Relaxed structures from a DFT study of interstitial H near the interface of h-BN on monolayer MoS2

They can include metastable forms and reference structures, such as a clean host or a free molecule. Learned potentials proposed many of the starting structures, and made any amorphous part.

A periodic cell (B126HMo26N126S52, net moment 1 μB), relaxed in r2SCAN+rVV10:
331
Lattice="11.4384 0 0 0 19.8119 0 0 0 16.3476" pbc="T T T"
S 0.663 0.192 1.522
S 9.014 0.956 1.521
S 5.936 1.706 1.519
S 2.858 2.47 1.516
S 11.216 3.234 1.519
S 8.136 3.995 1.515
S 5.056 4.751 1.511
S 1.974 5.514 1.511
S 10.334 6.277 1.511
S 7.257 7.037 1.51
S 4.177 7.797 1.51
S 1.094 8.559 1.51
S 9.456 9.321 1.51
S 6.379 10.082 1.511
S 3.297 10.842 1.512
S 0.218 11.601 1.514
S 8.577 12.366 1.518
S 5.495 13.126 1.517
S 2.418 13.886 1.521
S 10.78 14.64 1.521
S 7.686 15.408 1.521
S 4.615 16.175 1.525
S 1.546 16.935 1.524
S 6.803 18.469 1.523
S 3.732 19.23 1.523
S 9.895 17.704 1.582
Mo 7.253 0.439 3.076
Mo 4.177 1.201 3.072
Mo 1.103 1.97 3.075
Mo 9.454 2.734 3.074
Mo 6.374 3.487 3.069
Mo 3.298 4.249 3.067
Mo 0.216 5.012 3.068
Mo 8.576 5.773 3.066
Mo 5.497 6.53 3.065
Mo 2.417 7.291 3.065
Mo 10.775 8.053 3.066
Mo 7.698 8.814 3.066
Mo 4.618 9.573 3.066
Mo 1.538 10.332 3.067
Mo 9.896 11.092 3.068
Mo 6.818 11.854 3.069
Mo 3.737 12.613 3.071
Mo 0.659 13.37 3.075
Mo 9.015 14.14 3.075
Mo 5.932 14.898 3.076
Mo 2.862 15.663 3.078
Mo 11.259 16.388 3.089
Mo 8.076 17.177 3.088
Mo 5.047 17.962 3.078
Mo 1.976 18.723 3.078
Mo 10.35 19.546 3.089
S 9.894 17.704 4.549
S 0.679 0.203 4.636
S 9.004 0.974 4.635
S 5.933 1.713 4.624
S 2.863 2.477 4.625
S 11.217 3.243 4.626
S 8.132 4.002 4.623
S 5.056 4.755 4.622
S 1.976 5.517 4.622
S 10.334 6.28 4.622
S 7.256 7.038 4.621
S 4.177 7.797 4.621
S 1.095 8.557 4.621
S 9.455 9.318 4.622
S 6.378 10.079 4.622
S 3.297 10.837 4.623
S 0.217 11.591 4.625
S 8.576 12.357 4.623
S 5.493 13.117 4.625
S 2.422 13.878 4.627
S 10.78 14.62 4.636
S 7.68 15.39 4.636
S 4.616 16.173 4.629
S 1.563 16.936 4.636
S 6.789 18.479 4.635
S 3.732 19.237 4.627
H 9.888 17.704 5.945
B 5.245 0.253 7.94
B 2.794 0.726 7.939
N 4.156 1.196 7.924
N 1.704 1.669 7.947
B 6.879 2.141 7.95
B 4.429 2.613 7.941
N 5.791 3.084 7.948
B 10.966 3.557 7.948
B 8.513 4.029 7.949
N 9.876 4.499 7.941
B 10.149 5.915 7.948
B 9.331 8.272 7.947
N 10.694 8.743 7.945
B 10.966 10.158 7.938
B 8.513 10.63 7.936
N 9.876 11.102 7.92
N 7.424 11.574 7.945
B 10.149 12.516 7.936
N 0.072 12.989 7.946
B 7.696 12.988 7.948
N 4.156 14.403 7.945
N 9.875 17.706 7.901
N 9.058 0.252 7.994
N 6.608 0.723 7.955
B 0.344 1.2 7.969
B 9.33 1.672 7.972
N 10.692 2.14 7.963
N 8.241 2.611 7.955
B 1.978 3.086 7.952
N 3.34 3.556 7.96
N 0.889 4.027 7.957
B 6.063 4.501 7.976
B 3.613 4.972 8.001
N 7.424 4.971 7.967
B 1.162 5.443 7.98
N 4.974 5.443 8.017
N 2.524 5.914 8.02
N 0.073 6.385 7.968
B 7.696 6.387 7.976
B 5.246 6.858 8.036
N 9.058 6.858 7.952
B 2.796 7.329 8.038
N 6.607 7.33 8.015
B 0.345 7.8 7.976
N 1.706 8.271 8.017
B 6.879 8.744 7.995
B 4.429 9.214 8.037
N 8.241 9.216 7.953
B 1.979 9.685 8.001
N 5.79 9.687 8.014
N 3.339 10.157 8.02
N 0.889 10.629 7.959
B 6.062 11.1 7.975
B 3.611 11.571 7.981
B 1.162 12.043 7.952
N 4.973 12.044 7.97
N 2.522 12.516 7.958
B 5.245 13.458 7.952
N 9.059 13.462 7.951
B 2.795 13.93 7.951
N 6.607 13.932 7.957
B 0.346 14.401 7.97
N 1.705 14.876 7.965
B 9.331 14.873 7.981
B 6.877 15.345 7.976
N 10.693 15.348 7.992
B 4.428 15.817 7.953
N 8.242 15.819 7.996
B 1.979 16.288 7.974
N 5.79 16.29 7.969
N 3.338 16.762 7.958
B 10.974 16.754 7.983
N 0.887 17.234 7.994
B 8.502 17.23 7.984
B 6.059 17.704 7.974
B 3.61 18.177 7.952
N 7.424 18.177 7.995
N 4.973 18.648 7.95
B 1.161 18.651 7.981
N 2.52 19.121 7.954
B 10.149 19.134 7.982
N 0.069 19.593 7.991
B 7.694 19.594 7.983
N 4.157 7.8 8.061
N 5.245 0.253 11.243
B 9.057 0.254 11.233
N 2.794 0.725 11.243
B 6.606 0.725 11.242
N 0.342 1.196 11.237
B 4.155 1.197 11.246
B 1.704 1.669 11.243
N 9.33 1.668 11.237
N 6.879 2.14 11.243
B 10.691 2.14 11.24
N 4.428 2.611 11.246
B 8.24 2.612 11.242
N 1.976 3.083 11.245
B 5.789 3.084 11.246
B 3.338 3.555 11.246
N 10.964 3.555 11.242
B 0.887 4.027 11.245
N 8.513 4.026 11.243
N 6.062 4.498 11.245
B 9.874 4.498 11.244
N 3.61 4.97 11.245
B 7.423 4.97 11.245
N 1.159 5.441 11.245
B 4.972 5.442 11.246
B 2.521 5.914 11.245
N 10.146 5.913 11.244
B 0.07 6.385 11.245
N 7.696 6.385 11.245
N 5.244 6.857 11.245
B 9.057 6.857 11.245
N 2.793 7.328 11.245
B 6.606 7.328 11.245
N 0.342 7.8 11.244
B 4.155 7.8 11.245
B 1.704 8.272 11.245
N 9.329 8.272 11.244
N 6.879 8.744 11.245
B 10.691 8.743 11.245
N 4.427 9.216 11.245
B 8.24 9.215 11.245
N 1.976 9.687 11.245
B 5.789 9.687 11.246
B 3.338 10.159 11.246
N 10.963 10.159 11.245
B 0.887 10.63 11.245
N 8.512 10.63 11.245
N 6.062 11.102 11.245
B 9.874 11.102 11.245
N 3.61 11.574 11.246
B 7.423 11.573 11.245
N 1.159 12.046 11.244
B 4.972 12.045 11.246
B 2.521 12.517 11.246
N 10.147 12.517 11.242
B 0.07 12.988 11.242
N 7.696 12.989 11.243
N 5.244 13.461 11.245
B 9.057 13.46 11.241
N 2.793 13.933 11.244
B 6.606 13.932 11.243
N 0.343 14.404 11.237
B 4.155 14.404 11.245
B 1.704 14.876 11.241
N 9.33 14.876 11.233
N 6.879 15.348 11.238
B 10.692 15.347 11.233
N 4.428 15.82 11.243
B 8.24 15.819 11.234
N 1.977 16.291 11.238
B 5.789 16.291 11.241
B 3.339 16.763 11.243
N 10.964 16.763 11.225
B 0.888 17.235 11.234
N 8.513 17.235 11.225
N 6.061 17.706 11.238
B 9.875 17.706 11.23
N 3.611 18.178 11.243
B 7.423 18.178 11.234
N 1.16 18.65 11.234
B 4.972 18.65 11.243
B 2.522 19.122 11.242
N 10.147 19.121 11.224
B 0.071 19.594 11.234
N 7.696 19.593 11.234
B 2.793 7.329 14.449
N 4.154 7.8 14.426
N 9.873 17.706 14.436
N 9.056 0.252 14.473
N 6.606 0.724 14.533
B 0.341 1.196 14.517
N 1.702 1.668 14.546
B 9.328 1.667 14.512
B 6.878 2.14 14.54
N 10.69 2.139 14.523
N 8.239 2.611 14.534
B 1.976 3.084 14.541
N 5.789 3.084 14.544
N 3.338 3.556 14.533
B 10.963 3.555 14.54
N 0.887 4.027 14.534
B 8.511 4.027 14.541
B 6.06 4.5 14.514
N 9.874 4.498 14.548
B 3.61 4.971 14.489
N 7.422 4.971 14.523
B 1.16 5.442 14.509
N 4.972 5.443 14.472
N 2.521 5.914 14.468
B 10.146 5.914 14.54
N 0.07 6.385 14.519
B 7.694 6.386 14.512
B 5.243 6.858 14.452
N 9.056 6.857 14.534
N 6.605 7.329 14.472
B 0.343 7.8 14.511
N 1.704 8.271 14.469
B 9.329 8.272 14.54
B 6.877 8.744 14.492
N 10.691 8.743 14.542
B 4.426 9.215 14.452
N 8.238 9.215 14.534
B 1.976 9.686 14.488
N 5.787 9.687 14.474
N 3.337 10.158 14.47
N 0.887 10.629 14.531
B 6.06 11.101 14.516
B 3.609 11.572 14.512
N 7.422 11.574 14.546
B 1.159 12.045 14.54
N 4.971 12.045 14.524
N 2.52 12.517 14.535
N 0.069 12.99 14.544
B 7.695 12.989 14.541
B 5.244 13.46 14.542
N 9.057 13.462 14.533
B 2.792 13.932 14.543
N 6.606 13.933 14.535
B 0.341 14.405 14.516
N 1.703 14.877 14.525
B 9.329 14.877 14.492
B 6.879 15.348 14.511
N 10.691 15.349 14.476
B 4.427 15.819 14.543
N 8.24 15.82 14.472
B 1.975 16.292 14.515
N 5.789 16.291 14.522
N 3.337 16.763 14.538
B 10.963 16.763 14.459
N 0.885 17.235 14.476
B 8.512 17.234 14.456
B 6.062 17.706 14.514
B 3.609 18.178 14.543
N 7.423 18.177 14.473
B 1.157 18.65 14.496
N 4.972 18.649 14.545
N 2.519 19.121 14.537
B 10.145 19.121 14.458
N 0.068 19.593 14.478
B 7.695 19.592 14.491
B 5.244 0.253 14.553
B 2.792 0.725 14.555
N 4.154 1.196 14.571
B 4.427 2.612 14.553
B 10.964 10.158 14.551
B 8.511 10.63 14.553
N 9.874 11.102 14.57
B 10.146 12.518 14.552
N 4.154 14.404 14.55

A periodic cell (B126HMo26N126S52, charge -1), relaxed in r2SCAN+rVV10:
331
Lattice="11.4384 0 0 0 19.8119 0 0 0 16.3476" pbc="T T T"
S 5.419 0.626 1.516
S 2.347 1.388 1.518
S 10.712 2.155 1.516
S 7.624 2.919 1.516
S 4.544 3.676 1.519
S 1.468 4.438 1.52
S 9.826 5.202 1.521
S 6.745 5.961 1.521
S 3.665 6.72 1.521
S 0.584 7.483 1.523
S 8.944 8.245 1.523
S 5.867 9.005 1.523
S 2.786 9.766 1.523
S 11.142 10.529 1.524
S 8.066 11.289 1.523
S 4.988 12.051 1.523
S 1.907 12.812 1.524
S 10.265 13.571 1.523
S 7.186 14.332 1.522
S 4.106 15.096 1.523
S 1.028 15.856 1.522
S 9.387 16.613 1.518
S 6.301 17.379 1.518
S 3.225 18.145 1.521
S 0.154 18.906 1.517
S 8.506 19.672 1.525
Mo 3.664 0.116 3.068
Mo 0.589 0.879 3.067
Mo 8.951 1.658 3.064
Mo 5.864 2.405 3.067
Mo 2.788 3.167 3.069
Mo 11.148 3.931 3.07
Mo 8.067 4.694 3.07
Mo 4.985 5.452 3.071
Mo 1.907 6.214 3.072
Mo 10.265 6.977 3.073
Mo 7.187 7.737 3.073
Mo 4.106 8.497 3.074
Mo 1.026 9.26 3.074
Mo 9.385 10.021 3.074
Mo 6.309 10.782 3.074
Mo 3.228 11.544 3.075
Mo 0.147 12.305 3.075
Mo 8.506 13.065 3.073
Mo 5.429 13.827 3.073
Mo 2.347 14.588 3.074
Mo 10.707 15.348 3.072
Mo 7.626 16.112 3.069
Mo 4.545 16.875 3.071
Mo 1.469 17.636 3.07
Mo 9.839 18.389 3.065
Mo 6.729 19.16 3.064
S 5.419 0.626 4.615
S 2.346 1.387 4.617
S 10.711 2.153 4.616
S 7.623 2.917 4.616
S 4.545 3.673 4.618
S 1.468 4.435 4.62
S 9.826 5.199 4.621
S 6.745 5.959 4.621
S 3.666 6.717 4.623
S 0.584 7.481 4.624
S 8.944 8.244 4.624
S 5.867 9.003 4.625
S 2.786 9.766 4.625
S 11.142 10.528 4.625
S 8.066 11.29 4.625
S 4.989 12.052 4.625
S 1.907 12.813 4.625
S 10.265 13.573 4.624
S 7.187 14.336 4.622
S 4.106 15.098 4.622
S 1.028 15.858 4.622
S 9.386 16.615 4.618
S 6.301 17.381 4.617
S 3.225 18.147 4.619
S 0.153 18.908 4.616
S 8.506 19.673 4.587
H 8.529 19.686 6.644
N 8.531 19.687 7.724
B 3.899 2.234 7.942
B 1.451 2.709 7.945
N 2.812 3.176 7.93
B 3.086 4.596 7.941
B 7.171 6.016 7.95
N 8.534 6.483 7.945
B 8.807 7.9 7.946
B 9.625 12.138 7.942
B 7.171 12.61 7.943
N 8.534 13.084 7.929
B 8.807 14.494 7.941
B 2.265 0.345 7.958
N 6.077 0.344 8.007
N 3.626 0.817 7.961
B 11.26 0.822 7.989
N 1.173 1.29 7.965
B 8.814 1.349 7.969
B 6.346 1.767 7.984
N 10.165 1.766 8.01
N 7.715 2.237 8.009
N 5.265 2.703 7.958
B 10.443 3.194 7.986
N 0.363 3.652 7.962
B 7.988 3.666 7.985
B 5.536 4.125 7.95
N 9.35 4.124 7.98
N 6.898 4.596 7.965
B 0.638 5.072 7.954
N 4.449 5.065 7.952
N 1.999 5.538 7.963
B 9.624 5.545 7.95
N 10.986 6.011 7.96
B 4.721 6.484 7.978
B 2.272 6.955 8.001
N 6.082 6.954 7.973
N 3.633 7.425 8.024
B 11.26 7.428 7.977
N 1.183 7.896 8.023
B 6.354 8.371 7.98
N 10.17 8.368 7.969
B 3.905 8.84 8.043
N 7.717 8.841 7.959
B 1.455 9.311 8.041
N 5.266 9.312 8.028
B 10.443 9.783 7.976
N 0.365 10.252 8.023
B 7.989 10.255 7.952
B 5.537 10.726 8.006
N 9.352 10.725 7.952
B 3.087 11.195 8.045
N 6.899 11.198 7.967
B 0.638 11.665 8.004
N 4.448 11.668 8.03
N 1.998 12.137 8.03
N 10.986 12.609 7.967
B 4.72 13.08 7.983
B 2.27 13.549 7.984
N 6.082 13.556 7.956
N 3.63 14.024 7.978
B 11.26 14.02 7.957
N 1.181 14.495 7.966
B 6.352 14.966 7.952
N 10.169 14.968 7.96
B 3.9 15.435 7.954
N 7.717 15.445 7.958
B 1.454 15.905 7.955
N 5.263 15.911 7.966
N 2.813 16.382 7.951
B 10.448 16.372 7.984
B 7.987 16.848 7.983
N 0.363 16.855 7.981
B 5.524 17.319 7.984
N 9.352 17.327 8.006
B 3.082 17.794 7.956
N 6.895 17.799 8.007
B 0.644 18.262 7.988
N 4.445 18.27 7.98
N 1.995 18.742 7.972
B 9.665 18.705 7.968
B 7.114 19.195 7.967
N 10.984 19.213 8.012
B 4.704 19.683 7.984
N 2.816 9.782 8.072
N 2.27 0.348 11.243
B 6.081 0.349 11.229
B 3.631 0.821 11.245
N 11.257 0.82 11.227
B 1.182 1.293 11.243
N 8.806 1.291 11.207
N 6.355 1.763 11.226
B 10.169 1.765 11.229
N 3.904 2.235 11.243
B 7.716 2.237 11.229
N 1.453 2.707 11.244
B 5.265 2.708 11.243
B 2.815 3.18 11.249
N 10.44 3.178 11.235
N 7.989 3.65 11.234
B 0.364 3.652 11.246
N 5.538 4.122 11.244
B 9.351 4.123 11.242
N 3.087 4.593 11.249
B 6.899 4.595 11.246
N 0.635 5.065 11.248
N 9.623 5.536 11.246
N 7.172 6.008 11.248
N 8.806 14.499 11.246
N 6.355 14.971 11.246
B 10.168 14.969 11.248
B 7.716 15.44 11.244
N 1.453 15.915 11.249
B 5.265 15.913 11.248
N 10.44 16.386 11.237
B 0.364 16.857 11.245
N 7.989 16.858 11.228
N 5.538 17.329 11.237
B 9.351 17.327 11.231
N 3.087 17.802 11.246
B 6.899 17.799 11.23
N 0.636 18.273 11.236
B 4.448 18.273 11.244
B 1.998 18.745 11.246
N 9.623 18.745 11.208
N 7.172 19.216 11.208
B 10.987 19.217 11.231
N 4.721 19.688 11.235
B 8.534 19.688 11.223
B 4.448 5.066 11.251
B 1.997 5.538 11.252
B 10.984 6.009 11.251
N 4.72 6.48 11.25
B 8.533 6.481 11.25
N 2.269 6.951 11.251
B 6.082 6.952 11.252
B 3.631 7.424 11.253
N 11.256 7.423 11.251
B 1.18 7.896 11.253
N 8.805 7.895 11.251
N 6.354 8.366 11.251
B 10.167 8.367 11.252
N 3.903 8.838 11.251
B 7.716 8.838 11.252
N 1.452 9.31 11.252
B 5.265 9.31 11.253
B 2.814 9.782 11.253
N 10.439 9.782 11.252
B 0.362 10.253 11.253
N 7.988 10.253 11.252
N 5.537 10.725 11.252
B 9.35 10.724 11.253
N 3.086 11.197 11.252
B 6.899 11.196 11.253
N 0.635 11.669 11.253
B 4.448 11.668 11.254
B 1.997 12.14 11.254
N 9.622 12.14 11.252
N 7.171 12.612 11.251
B 10.984 12.611 11.254
N 4.72 13.084 11.252
B 8.533 13.082 11.252
N 2.269 13.556 11.253
B 6.082 13.554 11.252
B 3.631 14.026 11.254
N 11.257 14.027 11.251
B 1.18 14.498 11.254
N 3.904 15.443 11.251
B 2.814 16.385 11.252
B 8.805 1.291 14.441
N 2.814 9.782 14.429
B 9.623 18.745 14.443
B 7.172 19.216 14.444
N 8.533 19.688 14.408
B 2.269 0.348 14.538
N 6.083 0.347 14.461
N 3.632 0.819 14.536
B 11.256 0.82 14.481
N 1.179 1.291 14.521
B 6.355 1.762 14.485
N 10.166 1.763 14.456
N 7.716 2.234 14.457
B 1.452 2.707 14.549
N 5.266 2.705 14.525
B 10.439 3.178 14.509
N 0.362 3.65 14.536
B 7.988 3.649 14.509
B 5.538 4.122 14.542
N 9.35 4.121 14.516
N 6.899 4.593 14.532
B 0.636 5.066 14.544
N 4.449 5.066 14.543
N 1.998 5.538 14.534
B 9.623 5.537 14.547
B 7.171 6.009 14.548
N 10.985 6.009 14.538
B 4.72 6.482 14.52
B 2.27 6.953 14.498
N 6.082 6.953 14.525
N 3.632 7.425 14.475
B 11.258 7.424 14.522
N 1.181 7.896 14.476
B 6.354 8.368 14.518
N 10.169 8.367 14.53
B 3.903 8.84 14.458
N 7.716 8.839 14.539
B 1.454 9.311 14.46
N 5.265 9.311 14.471
B 10.441 9.782 14.524
N 0.364 10.253 14.478
B 7.988 10.254 14.548
B 5.537 10.726 14.494
N 9.351 10.725 14.548
B 3.086 11.197 14.457
N 6.898 11.197 14.533
B 0.636 11.668 14.498
N 4.447 11.669 14.472
N 1.997 12.14 14.472
N 10.985 12.611 14.536
B 4.72 13.083 14.519
B 2.269 13.554 14.518
N 6.081 13.556 14.543
N 3.631 14.027 14.524
B 11.257 14.027 14.547
N 1.18 14.499 14.537
B 6.355 14.971 14.545
N 10.168 14.972 14.543
B 3.904 15.442 14.549
N 7.717 15.444 14.531
B 1.452 15.914 14.548
N 5.266 15.915 14.535
B 10.439 16.387 14.515
N 0.362 16.859 14.519
B 7.989 16.858 14.489
B 5.539 17.33 14.514
N 9.351 17.331 14.463
B 3.087 17.801 14.546
N 6.9 17.802 14.462
B 0.634 18.274 14.509
N 4.449 18.273 14.519
N 1.996 18.745 14.529
N 10.984 19.217 14.456
B 4.721 19.688 14.512
B 3.904 2.235 14.55
N 2.814 3.178 14.564
B 3.087 4.595 14.555
N 8.533 6.48 14.553
B 8.806 7.896 14.552
B 9.623 12.14 14.559
B 7.171 12.612 14.556
N 8.533 13.084 14.57
B 8.806 14.5 14.556
N 2.814 16.386 14.551

A periodic cell (B126HMo26N126S52, charge +1), relaxed in HSE06+D3(BJ):
331
Lattice="11.4384 0 0 0 19.8119 0 0 0 16.3476" pbc="T T T"
S 4.997 0.181 1.539
S 1.925 0.941 1.535
S 10.278 1.706 1.537
S 7.189 2.472 1.533
S 4.118 3.234 1.536
S 1.046 4.002 1.532
S 9.396 4.767 1.532
S 6.316 5.523 1.537
S 3.242 6.286 1.538
S 0.163 7.051 1.539
S 8.52 7.811 1.54
S 5.441 8.568 1.541
S 2.36 9.331 1.542
S 10.719 10.094 1.543
S 7.642 10.853 1.544
S 4.561 11.615 1.544
S 1.479 12.378 1.544
S 9.841 13.14 1.544
S 6.764 13.901 1.544
S 3.681 14.663 1.544
S 0.601 15.422 1.542
S 8.961 16.184 1.542
S 5.88 16.947 1.542
S 2.802 17.707 1.542
S 11.161 18.463 1.537
S 8.073 19.228 1.536
Mo 0.167 0.429 3.066
Mo 8.506 1.198 3.064
Mo 5.434 1.963 3.071
Mo 2.359 2.725 3.068
Mo 10.721 3.499 3.061
Mo 7.636 4.251 3.067
Mo 4.558 5.012 3.071
Mo 1.483 5.777 3.071
Mo 9.839 6.54 3.071
Mo 6.76 7.298 3.073
Mo 3.681 8.06 3.075
Mo 0.602 8.824 3.075
Mo 8.961 9.584 3.076
Mo 5.882 10.344 3.077
Mo 2.801 11.108 3.077
Mo 11.159 11.871 3.078
Mo 8.082 12.632 3.078
Mo 5.003 13.394 3.078
Mo 1.921 14.155 3.078
Mo 10.28 14.917 3.077
Mo 7.202 15.679 3.076
Mo 4.121 16.44 3.077
Mo 1.041 17.199 3.075
Mo 9.399 17.963 3.072
Mo 6.318 18.724 3.074
Mo 3.24 19.486 3.073
S 4.998 0.184 4.606
S 1.923 0.944 4.602
S 10.277 1.711 4.57
S 7.192 2.473 4.6
S 4.116 3.234 4.603
S 1.042 3.999 4.599
S 9.398 4.762 4.598
S 6.318 5.519 4.603
S 3.241 6.282 4.606
S 0.162 7.046 4.605
S 8.52 7.806 4.606
S 5.441 8.564 4.608
S 2.36 9.329 4.609
S 10.719 10.092 4.609
S 7.643 10.852 4.61
S 4.562 11.614 4.61
S 1.479 12.378 4.611
S 9.841 13.14 4.611
S 6.764 13.902 4.611
S 3.681 14.664 4.611
S 0.601 15.424 4.611
S 8.961 16.188 4.609
S 5.881 16.949 4.609
S 2.801 17.709 4.609
S 11.16 18.468 4.604
S 8.075 19.233 4.603
H 10.293 1.873 6.656
N 10.295 1.884 7.716
B 2.409 0.457 7.942
N 6.209 0.465 7.933
N 3.76 0.937 7.92
B 11.432 0.898 7.942
B 8.875 1.39 7.948
B 6.467 1.878 7.949
B 4.029 2.352 7.919
N 5.39 2.825 7.922
N 2.938 3.297 7.923
B 5.664 4.242 7.909
B 3.216 4.717 7.906
N 7.03 4.71 7.926
N 4.577 5.184 7.886
N 2.127 5.66 7.915
B 7.301 6.133 7.912
N 11.114 6.133 7.942
B 4.851 6.603 7.89
N 8.663 6.603 7.923
B 2.402 7.08 7.902
N 6.214 7.072 7.894
N 3.764 7.546 7.897
B 11.389 7.553 7.906
N 1.312 8.018 7.902
B 8.936 8.023 7.9
B 6.486 8.491 7.913
N 10.298 8.49 7.89
B 4.037 8.963 7.932
N 7.847 8.962 7.904
B 1.586 9.436 7.917
N 5.398 9.433 7.944
B 10.572 9.908 7.891
N 0.496 10.376 7.908
B 8.12 10.379 7.916
N 9.482 10.849 7.895
B 0.769 11.791 7.926
B 9.755 12.263 7.901
N 11.117 12.733 7.903
N 8.664 13.206 7.913
B 11.39 14.146 7.903
N 1.313 14.616 7.925
B 8.936 14.618 7.9
B 6.485 15.088 7.941
N 10.299 15.092 7.884
B 4.035 15.556 7.948
N 7.847 15.563 7.908
B 1.586 16.026 7.917
N 5.395 16.031 7.935
N 2.945 16.502 7.923
B 10.572 16.501 7.897
N 0.495 16.974 7.908
B 8.117 16.973 7.907
B 5.665 17.442 7.913
N 9.482 17.453 7.905
B 3.219 17.912 7.912
N 7.027 17.918 7.916
B 0.775 18.378 7.935
N 4.578 18.389 7.903
N 2.128 18.861 7.927
B 9.751 18.854 7.94
B 7.287 19.326 7.941
B 4.847 19.801 7.912
N 1.311 1.408 7.969
N 7.84 2.352 7.978
B 1.587 2.83 7.956
B 10.579 3.36 7.953
N 0.491 3.775 7.978
B 8.111 3.776 7.963
N 9.479 4.246 7.984
B 0.77 5.203 7.952
B 9.753 5.675 7.956
N 2.948 9.904 7.95
B 5.67 10.848 7.973
B 3.22 11.319 7.979
N 7.031 11.32 7.956
N 4.581 11.79 8.003
N 2.13 12.26 7.968
B 7.303 12.734 7.95
B 4.853 13.203 7.994
B 2.403 13.672 7.963
N 6.213 13.676 7.975
N 3.763 14.145 7.983
N 11.118 19.333 7.957
N 8.659 19.806 7.963
B 8.663 0.012 11.245
N 2.4 0.486 11.249
N 11.387 0.958 11.224
B 1.312 1.429 11.244
N 8.936 1.429 11.224
N 6.485 1.901 11.247
B 10.298 1.901 11.24
B 7.845 2.374 11.243
N 1.583 2.844 11.24
N 10.57 3.316 11.223
B 0.495 3.79 11.242
N 8.119 3.788 11.238
B 9.479 4.262 11.241
N 0.766 5.203 11.244
N 9.752 5.674 11.243
B 11.115 6.148 11.25
N 0.765 18.411 11.249
N 9.753 18.882 11.242
N 7.302 19.354 11.249
B 11.115 19.351 11.245
N 4.851 0.014 11.256
B 6.212 0.485 11.255
B 3.762 0.957 11.257
N 4.034 2.373 11.253
B 5.395 2.845 11.255
B 2.946 3.317 11.253
N 5.668 4.26 11.252
N 3.217 4.731 11.252
B 7.028 4.733 11.252
B 4.578 5.205 11.257
B 2.128 5.676 11.254
N 7.301 6.146 11.251
N 4.85 6.618 11.256
B 8.663 6.62 11.253
N 2.399 7.09 11.255
B 6.212 7.091 11.257
B 3.761 7.563 11.258
N 11.386 7.561 11.252
B 1.31 8.034 11.256
N 8.935 8.033 11.254
N 6.484 8.504 11.257
B 10.297 8.506 11.256
N 4.033 8.976 11.257
B 7.846 8.977 11.257
N 1.582 9.448 11.256
B 5.395 9.449 11.259
B 2.943 9.92 11.258
N 10.569 9.919 11.256
B 0.492 10.392 11.257
N 8.118 10.391 11.257
N 5.667 10.863 11.258
B 9.479 10.863 11.258
N 3.216 11.335 11.257
B 7.029 11.335 11.259
N 0.764 11.806 11.257
B 4.577 11.806 11.259
B 2.126 12.278 11.258
N 9.752 12.278 11.257
N 7.301 12.75 11.257
B 11.114 12.749 11.258
N 4.85 13.222 11.257
B 8.662 13.221 11.259
N 2.399 13.693 11.257
B 6.212 13.693 11.259
B 3.761 14.164 11.259
N 11.386 14.165 11.257
B 1.31 14.636 11.259
N 8.935 14.637 11.258
N 6.484 15.109 11.258
B 10.297 15.107 11.259
N 4.033 15.581 11.258
B 7.846 15.579 11.259
N 1.582 16.052 11.258
B 5.395 16.051 11.26
B 2.944 16.522 11.26
N 10.569 16.523 11.255
B 0.493 16.993 11.258
N 8.118 16.995 11.256
N 5.668 17.468 11.258
B 9.48 17.465 11.255
N 3.216 17.939 11.258
B 7.029 17.937 11.258
B 4.578 18.41 11.261
B 2.128 18.881 11.256
B 11.384 0.972 14.531
N 1.306 1.444 14.546
B 8.933 1.443 14.522
N 10.295 1.915 14.494
N 7.844 2.386 14.531
B 10.567 3.33 14.505
N 0.489 3.801 14.524
B 8.116 3.801 14.539
N 9.477 4.272 14.514
B 5.665 10.878 14.54
B 3.215 11.349 14.532
N 4.576 11.821 14.509
N 2.126 12.292 14.542
B 4.848 13.235 14.517
B 2.397 13.706 14.548
N 6.209 13.707 14.537
N 3.758 14.178 14.527
B 4.848 0.027 14.615
N 8.662 0.028 14.553
B 2.396 0.5 14.589
N 6.21 0.499 14.595
N 3.758 0.972 14.608
B 6.483 1.914 14.576
B 4.03 2.386 14.603
B 1.579 2.859 14.552
N 5.393 2.857 14.599
N 2.94 3.33 14.59
B 5.665 4.273 14.604
B 3.213 4.745 14.608
N 7.027 4.744 14.58
B 0.762 5.216 14.565
N 4.575 5.216 14.627
N 2.123 5.688 14.601
B 9.749 5.688 14.558
B 7.299 6.16 14.597
N 11.111 6.159 14.572
B 4.848 6.632 14.623
N 8.661 6.63 14.589
B 2.397 7.104 14.611
N 6.21 7.104 14.617
N 3.759 7.576 14.616
B 11.384 7.575 14.605
N 1.308 8.047 14.609
B 8.933 8.047 14.61
B 6.482 8.52 14.599
N 10.295 8.518 14.619
B 4.032 8.992 14.581
N 7.843 8.991 14.606
B 1.581 9.463 14.593
N 5.393 9.463 14.569
N 2.943 9.934 14.561
B 10.568 9.934 14.618
N 0.492 10.405 14.601
B 8.115 10.407 14.595
N 9.478 10.878 14.614
N 7.026 11.35 14.556
B 0.764 11.821 14.584
B 9.75 12.293 14.61
B 7.298 12.764 14.562
N 11.113 12.764 14.607
N 8.66 13.236 14.599
B 11.385 14.178 14.611
N 1.308 14.65 14.588
B 8.932 14.65 14.615
B 6.481 15.121 14.573
N 10.295 15.122 14.632
B 4.03 15.592 14.565
N 7.843 15.594 14.607
B 1.58 16.065 14.601
N 5.392 16.065 14.578
N 2.941 16.537 14.594
B 10.567 16.537 14.625
N 0.491 17.01 14.618
B 8.116 17.009 14.613
B 5.665 17.48 14.607
N 9.478 17.482 14.615
B 3.213 17.952 14.611
N 7.027 17.953 14.609
B 0.762 18.425 14.597
N 4.575 18.424 14.619
N 2.124 18.897 14.603
B 9.75 18.897 14.576
B 7.3 19.368 14.589
N 11.112 19.369 14.562
